Relaxed structures: F-43m ZnSe(100) on P63mc ZnS(10-10) [4H polytype]

6 cells of ZnSe(100) on 2 of ZnS(10-10), with [011] along [1-210]; the film is strained by +3.8% and −4.9% in the plane and +0.8% along its normal. The learned potential PET-MAD placed the film on the substrate, for up to three pairs of terminations. DFT then relaxed up to 6 Å on each side of the interface, with the rest of the substrate held and the rest of the film rigid, and the same atoms of each slab alone.

The interface (48 S, 42 Se and 90 Zn atoms), relaxed in r2SCAN+rVV10:
180
Lattice="-7.5918 0 0 -3.7959 -12.425 0 0 0 51.84" pbc="T T F"
S -7.597 -11.805 6.702
S -3.801 -11.805 6.702
Zn -7.592 -9.761 7.382
Zn -3.797 -9.761 7.382
S -5.695 -2.471 7.834
S -1.9 -2.471 7.834
Zn -5.699 -0.192 7.763
Zn -1.903 -0.192 7.763
S -9.492 -8.589 7.928
S -5.696 -8.589 7.928
Zn -9.495 -6.417 8.507
Zn -5.699 -6.417 8.507
Zn -7.593 -2.882 8.977
Zn -3.797 -2.882 8.977
S -7.596 -5.396 9.085
S -3.8 -5.396 9.085
S -9.491 -11.731 10.08
S -5.695 -11.731 10.08
Zn -9.491 -9.446 10.213
Zn -5.695 -9.446 10.213
S -7.593 -8.556 11.223
S -3.797 -8.556 11.223
Zn -7.593 -0.015 11.232
Zn -3.797 -0.015 11.232
Zn -7.592 -6.229 11.295
Zn -3.796 -6.229 11.295
S -7.592 -2.344 11.256
S -3.796 -2.344 11.256
S -5.694 -5.436 12.336
S -1.898 -5.436 12.336
Zn -5.694 -3.106 12.336
Zn -1.898 -3.106 12.336
S -7.592 -11.649 13.432
S -3.796 -11.649 13.432
Zn -7.592 -9.318 13.432
Zn -3.796 -9.318 13.432
S -9.49 -8.539 14.528
S -5.694 -8.539 14.528
Zn -9.49 -6.216 14.528
Zn -5.694 -6.216 14.528
S -5.694 -2.327 14.528
S -1.898 -2.327 14.528
Zn -5.694 -0.003 14.528
Zn -1.898 -0.003 14.528
S -7.592 -5.436 15.624
S -3.796 -5.436 15.624
Zn -7.592 -3.106 15.624
Zn -3.796 -3.106 15.624
S -9.49 -11.649 16.72
S -5.694 -11.649 16.72
Zn -9.49 -9.318 16.72
Zn -5.694 -9.318 16.72
S -7.592 -8.539 17.815
S -3.796 -8.539 17.815
Zn -7.592 -6.216 17.815
Zn -3.796 -6.216 17.815
S -7.592 -2.327 17.815
S -3.796 -2.327 17.815
Zn -7.592 -0.003 17.815
Zn -3.796 -0.003 17.815
S -5.694 -5.436 18.911
S -1.898 -5.436 18.911
Zn -5.694 -3.106 18.911
Zn -1.898 -3.106 18.911
S -7.592 -11.649 20.007
S -3.796 -11.649 20.007
Zn -7.592 -9.318 20.007
Zn -3.796 -9.318 20.007
Zn -9.49 -12.401 21.096
S -9.49 -8.557 21.086
S -5.694 -8.564 21.084
Zn -5.694 -6.251 21.085
Zn -9.49 -6.239 21.084
S -5.694 -2.306 21.09
Zn -1.898 -0.016 21.087
S -1.898 -2.348 21.157
S -7.59 -5.463 22.163
S -3.798 -5.463 22.163
Zn -7.531 -3.152 22.207
Zn -3.857 -3.152 22.207
S -9.49 -11.613 23.322
S -5.694 -11.636 23.314
Zn -9.49 -9.191 23.347
Zn -5.694 -9.192 23.346
Zn -7.595 -0.193 24.03
Zn -3.793 -0.193 24.03
Zn -7.596 -6.407 24.318
Zn -3.793 -6.407 24.319
S -7.592 -8.664 24.473
S -3.795 -8.664 24.473
S -7.423 -2.385 24.466
S -3.964 -2.385 24.466
Zn -1.898 -3.22 24.671
S -1.899 -5.409 25.284
S -5.695 -5.624 25.371
Zn -5.696 -3.537 26.261
Zn -5.697 -7.177 27.097
Zn -1.901 -4.301 27.273
Zn -9.493 -11.597 27.635
Se -7.272 -11.697 27.759
Se -4.122 -11.697 27.758
Se -7.821 -7.572 27.946
Se -3.573 -7.573 27.946
Se -7.45 -3.448 28.053
Se -3.942 -3.448 28.053
Zn -7.537 -9.586 29.256
Zn -3.854 -9.587 29.257
Zn -7.643 -1.25 29.258
Zn -3.747 -1.25 29.259
Zn -7.547 -5.662 29.394
Zn -3.845 -5.662 29.393
Se -9.492 -9.688 30.746
Se -5.695 -1.309 30.737
Se -5.696 -9.66 30.815
Se -1.9 -5.489 30.835
Se -1.899 -1.36 30.806
Se -5.696 -5.509 30.903
Zn -9.491 -11.701 32.133
Zn -5.695 -11.718 32.145
Zn -9.491 -7.613 32.117
Zn -5.695 -3.371 32.129
Zn -1.899 -3.431 32.148
Zn -5.695 -7.607 32.158
Se -7.593 -11.716 33.641
Se -3.797 -11.716 33.641
Se -7.593 -7.574 33.641
Se -3.797 -7.574 33.641
Se -7.593 -3.432 33.641
Se -3.797 -3.432 33.641
Zn -7.594 -9.645 34.983
Zn -3.798 -9.645 34.983
Zn -7.594 -5.503 34.983
Zn -3.798 -5.503 34.983
Zn -7.594 -1.362 34.983
Zn -3.798 -1.362 34.983
Se -9.491 -9.645 36.485
Se -5.695 -9.645 36.485
Se -5.695 -5.503 36.485
Se -1.899 -5.503 36.485
Se -5.695 -1.361 36.485
Se -1.899 -1.361 36.485
Zn -9.492 -11.716 37.827
Zn -5.696 -11.716 37.827
Zn -9.492 -7.574 37.827
Zn -5.696 -7.574 37.827
Zn -5.696 -3.433 37.827
Zn -1.9 -3.433 37.827
Se -7.593 -11.716 39.329
Se -3.797 -11.716 39.329
Se -7.593 -7.574 39.329
Se -3.797 -7.574 39.329
Se -7.593 -3.432 39.329
Se -3.797 -3.432 39.329
Zn -7.594 -9.645 40.67
Zn -3.798 -9.645 40.67
Zn -7.594 -5.503 40.67
Zn -3.798 -5.503 40.67
Zn -7.594 -1.362 40.67
Zn -3.798 -1.362 40.67
Se -9.498 -9.646 42.173
Se -5.69 -9.647 42.174
Se -5.702 -5.504 42.173
Se -1.894 -5.505 42.174
Se -5.69 -1.363 42.174
Se -1.906 -1.363 42.173
Zn -9.494 -11.716 43.528
Zn -5.699 -11.718 43.531
Zn -9.495 -7.576 43.531
Zn -5.698 -7.575 43.528
Zn -5.699 -3.434 43.531
Zn -1.902 -3.433 43.528
Se -3.799 -11.897 45.069
Se -7.597 -11.532 45.072
Zn -3.798 -9.644 45.147
Se -7.595 -7.756 45.069
Se -3.801 -7.391 45.072
Zn -7.594 -5.502 45.147
Se -3.799 -3.614 45.069
Se -7.597 -3.249 45.072
Zn -3.798 -1.361 45.147

The strained slab of F-43m ZnSe(100) alone (42 Se and 42 Zn atoms), relaxed in r2SCAN+rVV10:
84
Lattice="-7.5918 0 0 -3.7959 -12.425 0 0 0 30.72" pbc="T T F"
Zn -9.493 -11.708 6.622
Zn -5.697 -7.566 6.619
Zn -1.901 -3.425 6.621
Se -7.278 -11.71 6.811
Se -4.116 -11.709 6.811
Se -7.912 -7.568 6.809
Se -3.482 -7.568 6.809
Se -7.278 -3.427 6.811
Se -4.116 -3.426 6.811
Zn -7.593 -9.638 8.211
Zn -3.798 -9.638 8.211
Zn -7.594 -5.497 8.211
Zn -3.797 -5.497 8.211
Zn -7.593 -1.355 8.211
Zn -3.798 -1.355 8.212
Se -9.491 -9.659 9.728
Se -5.696 -9.621 9.729
Se -5.695 -5.517 9.728
Se -1.9 -5.479 9.729
Se -1.899 -1.375 9.728
Se -5.696 -1.337 9.729
Zn -9.488 -11.71 11.069
Zn -5.693 -11.711 11.051
Zn -9.488 -7.569 11.051
Zn -5.692 -7.569 11.069
Zn -5.693 -3.428 11.051
Zn -1.897 -3.427 11.069
Se -7.59 -11.712 12.563
Se -3.795 -11.712 12.563
Se -7.59 -7.571 12.563
Se -3.795 -7.571 12.563
Se -7.59 -3.429 12.563
Se -3.795 -3.429 12.563
Zn -7.591 -9.642 13.904
Zn -3.795 -9.642 13.904
Zn -7.591 -5.5 13.904
Zn -3.795 -5.5 13.904
Zn -7.591 -1.358 13.904
Zn -3.795 -1.358 13.904
Se -9.488 -9.641 15.406
Se -5.692 -9.641 15.406
Se -5.692 -5.5 15.406
Se -1.897 -5.5 15.406
Se -5.692 -1.358 15.406
Se -1.897 -1.358 15.406
Zn -9.489 -11.713 16.748
Zn -5.693 -11.713 16.748
Zn -9.489 -7.571 16.748
Zn -5.693 -7.571 16.748
Zn -5.693 -3.429 16.748
Zn -1.897 -3.429 16.748
Se -7.59 -11.712 18.25
Se -3.795 -11.712 18.25
Se -7.59 -7.571 18.25
Se -3.795 -7.571 18.25
Se -7.59 -3.429 18.25
Se -3.795 -3.429 18.25
Zn -7.591 -9.642 19.592
Zn -3.795 -9.642 19.592
Zn -7.591 -5.5 19.592
Zn -3.795 -5.5 19.592
Zn -7.591 -1.358 19.592
Zn -3.795 -1.358 19.592
Se -9.495 -9.643 21.095
Se -5.688 -9.643 21.095
Se -5.699 -5.501 21.095
Se -1.892 -5.502 21.095
Se -5.688 -1.36 21.095
Se -1.904 -1.359 21.095
Zn -9.491 -11.713 22.45
Zn -5.695 -7.571 22.45
Zn -1.899 -3.43 22.45
Zn -5.697 -11.714 22.453
Zn -9.492 -7.573 22.453
Zn -5.697 -3.431 22.453
Se -3.797 -11.894 23.991
Se -7.595 -11.529 23.993
Se -7.593 -7.752 23.991
Se -3.799 -7.387 23.993
Se -3.797 -3.611 23.991
Se -7.595 -3.246 23.993
Zn -3.796 -9.64 24.068
Zn -7.591 -5.499 24.068
Zn -3.796 -1.357 24.068

The interface (48 S, 42 Se and 90 Zn atoms), relaxed in r2SCAN+rVV10:
180
Lattice="-7.5918 0 0 -3.7959 -12.425 0 0 0 53.76" pbc="T T F"
S -7.597 -11.805 6.661
S -3.801 -11.805 6.661
Zn -7.592 -9.761 7.341
Zn -3.797 -9.761 7.341
Zn -5.699 -0.192 7.721
Zn -1.903 -0.192 7.721
S -5.695 -2.471 7.792
S -1.9 -2.471 7.792
S -9.492 -8.589 7.887
S -5.696 -8.589 7.887
Zn -9.495 -6.417 8.466
Zn -5.699 -6.417 8.466
Zn -7.593 -2.882 8.935
Zn -3.797 -2.882 8.935
S -7.596 -5.396 9.044
S -3.8 -5.396 9.044
S -9.491 -11.731 10.038
S -5.695 -11.731 10.038
Zn -9.491 -9.446 10.171
Zn -5.695 -9.446 10.171
S -7.593 -8.556 11.181
S -3.797 -8.556 11.181
S -7.592 -2.344 11.215
S -3.796 -2.344 11.215
Zn -7.593 -0.015 11.19
Zn -3.797 -0.015 11.19
Zn -7.592 -6.229 11.253
Zn -3.796 -6.229 11.253
S -5.694 -5.436 12.295
S -1.898 -5.436 12.295
Zn -5.694 -3.106 12.295
Zn -1.898 -3.106 12.295
S -7.592 -11.649 13.391
S -3.796 -11.649 13.391
Zn -7.592 -9.318 13.391
Zn -3.796 -9.318 13.391
S -9.49 -8.539 14.486
S -5.694 -8.539 14.486
Zn -9.49 -6.216 14.486
Zn -5.694 -6.216 14.486
S -5.694 -2.327 14.486
S -1.898 -2.327 14.486
Zn -5.694 -0.003 14.486
Zn -1.898 -0.003 14.486
S -7.592 -5.436 15.582
S -3.796 -5.436 15.582
Zn -7.592 -3.106 15.582
Zn -3.796 -3.106 15.582
S -9.49 -11.649 16.678
S -5.694 -11.649 16.678
Zn -9.49 -9.318 16.678
Zn -5.694 -9.318 16.678
S -7.592 -8.539 17.774
S -3.796 -8.539 17.774
Zn -7.592 -6.216 17.774
Zn -3.796 -6.216 17.774
S -7.592 -2.327 17.774
S -3.796 -2.327 17.774
Zn -7.592 -0.003 17.774
Zn -3.796 -0.003 17.774
S -5.694 -5.436 18.87
S -1.898 -5.436 18.87
Zn -5.694 -3.106 18.87
Zn -1.898 -3.106 18.87
S -7.592 -11.649 19.965
S -3.796 -11.649 19.965
Zn -7.592 -9.318 19.965
Zn -3.796 -9.318 19.965
S -9.482 -8.514 21.002
S -5.693 -8.536 21.041
S -5.653 -2.344 21.047
Zn -5.681 -0.023 21.005
Zn -5.717 -12.403 21.083
Zn -5.668 -6.207 21.097
Zn -1.908 -6.193 21.101
S -1.922 -2.317 21.051
Zn -7.588 -3.19 21.988
S -7.58 -5.481 22.246
Zn -3.778 -3.136 22.194
S -3.789 -5.45 22.283
S -9.456 -11.608 23.157
Zn -9.527 -9.225 23.205
S -5.813 -11.603 23.317
Zn -5.62 -9.21 23.273
Zn -7.608 -0.064 23.797
S -7.647 -2.304 24.125
S -7.6 -8.539 24.323
S -3.746 -8.636 24.38
S -3.796 -2.299 24.438
Zn -7.701 -12.399 24.51
Zn -3.803 -6.371 24.528
Zn -7.582 -6.223 24.541
Zn -5.8 -3.22 25.055
Zn -1.893 -3.255 25.348
S -1.913 -5.565 25.678
S -5.67 -5.364 25.658
Zn -7.29 -9.379 26.493
Se -8.553 -11.423 26.588
Se -5.337 -8.28 27.194
Se -8.186 -2.876 27.321
Zn -5.487 -6.024 28.048
Zn -9.088 -5.013 28.104
Zn -4.876 -0.287 28.557
Zn -1.151 -1.368 28.966
Zn -5.137 -9.388 29.248
Se -3.442 -5.435 29.506
Se -7.199 -5.509 29.691
Se -2.926 -9.544 29.841
Se -7.312 -9.655 29.967
Se -3.202 -1.187 30.016
Se -6.684 -1.039 30.026
Zn -3.227 -7.475 31.099
Zn -3.296 -3.509 31.092
Zn -6.968 -3.444 31.101
Zn -7.103 -7.544 31.195
Zn -10.728 -11.379 31.341
Zn -6.98 -11.513 31.401
Se -5.137 -7.442 32.647
Se -1.337 -3.335 32.577
Se -8.982 -7.427 32.714
Se -5.126 -3.349 32.672
Se -5.047 -11.597 32.776
Se -8.878 -11.605 32.852
Zn -8.916 -9.528 34.045
Zn -5.12 -9.528 34.045
Zn -8.916 -5.387 34.045
Zn -5.12 -5.387 34.045
Zn -5.12 -1.245 34.045
Zn -1.325 -1.245 34.045
Se -7.017 -9.528 35.547
Se -3.221 -9.528 35.547
Se -7.017 -5.386 35.547
Se -3.221 -5.386 35.547
Se -7.017 -1.245 35.547
Se -3.221 -1.245 35.547
Zn -10.814 -11.599 36.888
Zn -7.018 -11.599 36.888
Zn -7.018 -7.458 36.888
Zn -3.222 -7.458 36.888
Zn -7.018 -3.316 36.888
Zn -3.222 -3.316 36.888
Se -8.915 -11.599 38.39
Se -5.12 -11.599 38.39
Se -8.915 -7.457 38.39
Se -5.12 -7.457 38.39
Se -5.12 -3.316 38.39
Se -1.324 -3.316 38.39
Zn -8.916 -9.528 39.732
Zn -5.12 -9.528 39.732
Zn -8.916 -5.387 39.732
Zn -5.12 -5.387 39.732
Zn -5.12 -1.245 39.732
Zn -1.325 -1.245 39.732
Se -7.017 -9.528 41.234
Se -3.221 -9.528 41.234
Se -7.017 -5.386 41.234
Se -3.221 -5.386 41.234
Se -7.017 -1.245 41.234
Se -3.221 -1.245 41.234
Zn -10.813 -11.615 42.568
Zn -7.019 -11.583 42.564
Zn -7.017 -7.473 42.568
Zn -3.223 -7.441 42.564
Zn -7.019 -3.3 42.564
Zn -3.221 -3.332 42.568
Se -8.914 -11.597 44.083
Se -5.123 -11.593 44.081
Se -8.918 -7.452 44.081
Se -5.118 -7.455 44.083
Se -5.123 -3.31 44.081
Se -1.322 -3.313 44.083
Zn -9.349 -9.519 45.343
Zn -4.693 -9.522 45.349
Zn -8.489 -5.38 45.349
Zn -5.553 -5.377 45.343
Zn -4.693 -1.238 45.349
Zn -1.757 -1.236 45.343
Se -3.222 -9.545 47.102
Se -7.018 -5.404 47.102
Se -3.222 -1.262 47.102

The strained slab of F-43m ZnSe(100) alone (42 Se and 42 Zn atoms), relaxed in r2SCAN+rVV10:
84
Lattice="-7.5918 0 0 -3.7959 -12.425 0 0 0 33.6" pbc="T T F"
Se -8.934 -11.597 6.623
Se -5.138 -7.456 6.623
Se -1.342 -3.314 6.623
Zn -8.921 -10.077 8.33
Zn -5.131 -8.971 8.334
Zn -5.125 -5.936 8.331
Zn -8.927 -4.829 8.334
Zn -1.329 -1.795 8.33
Zn -5.131 -0.688 8.333
Se -7.03 -9.52 9.734
Se -3.229 -9.521 9.729
Se -7.026 -5.379 9.729
Se -3.233 -5.378 9.734
Se -7.029 -1.236 9.734
Se -3.23 -1.237 9.728
Zn -10.857 -11.588 11.089
Zn -6.986 -11.591 11.087
Zn -7.061 -7.447 11.089
Zn -3.191 -7.45 11.087
Zn -6.986 -3.308 11.086
Zn -3.265 -3.305 11.089
Se -8.922 -11.595 12.565
Se -5.126 -11.595 12.61
Se -8.922 -7.453 12.609
Se -5.126 -7.453 12.565
Se -5.126 -3.311 12.609
Se -1.329 -3.312 12.565
Zn -8.918 -9.524 13.92
Zn -5.122 -9.524 13.92
Zn -8.918 -5.383 13.92
Zn -5.122 -5.383 13.92
Zn -5.122 -1.241 13.92
Zn -1.327 -1.241 13.92
Se -7.019 -9.524 15.422
Se -3.224 -9.524 15.422
Se -7.019 -5.382 15.422
Se -3.224 -5.382 15.422
Se -7.019 -1.24 15.422
Se -3.223 -1.24 15.422
Zn -10.816 -11.595 16.764
Zn -7.02 -11.595 16.764
Zn -7.02 -7.453 16.764
Zn -3.224 -7.453 16.764
Zn -7.02 -3.312 16.764
Zn -3.224 -3.312 16.764
Se -8.917 -11.595 18.265
Se -5.122 -11.595 18.265
Se -8.917 -7.453 18.265
Se -5.122 -7.453 18.265
Se -5.122 -3.311 18.265
Se -1.326 -3.311 18.265
Zn -8.918 -9.524 19.607
Zn -5.122 -9.524 19.607
Zn -8.918 -5.383 19.607
Zn -5.122 -5.383 19.607
Zn -5.122 -1.241 19.607
Zn -1.327 -1.241 19.607
Se -7.019 -9.524 21.109
Se -3.224 -9.524 21.109
Se -7.019 -5.382 21.109
Se -3.224 -5.382 21.109
Se -7.019 -1.24 21.109
Se -3.223 -1.24 21.109
Zn -10.815 -11.611 22.443
Zn -7.021 -11.579 22.439
Zn -7.019 -7.469 22.443
Zn -3.225 -7.437 22.439
Zn -7.021 -3.296 22.439
Zn -3.223 -3.327 22.443
Se -8.916 -11.592 23.958
Se -5.125 -11.589 23.956
Se -5.12 -7.451 23.958
Se -8.921 -7.447 23.956
Se -5.125 -3.306 23.956
Se -1.324 -3.309 23.958
Zn -9.351 -9.515 25.218
Zn -4.695 -9.517 25.224
Zn -8.491 -5.376 25.224
Zn -5.555 -5.373 25.218
Zn -4.695 -1.234 25.224
Zn -1.759 -1.231 25.218
Se -3.224 -9.541 26.977
Se -7.02 -5.399 26.977
Se -3.224 -1.258 26.977
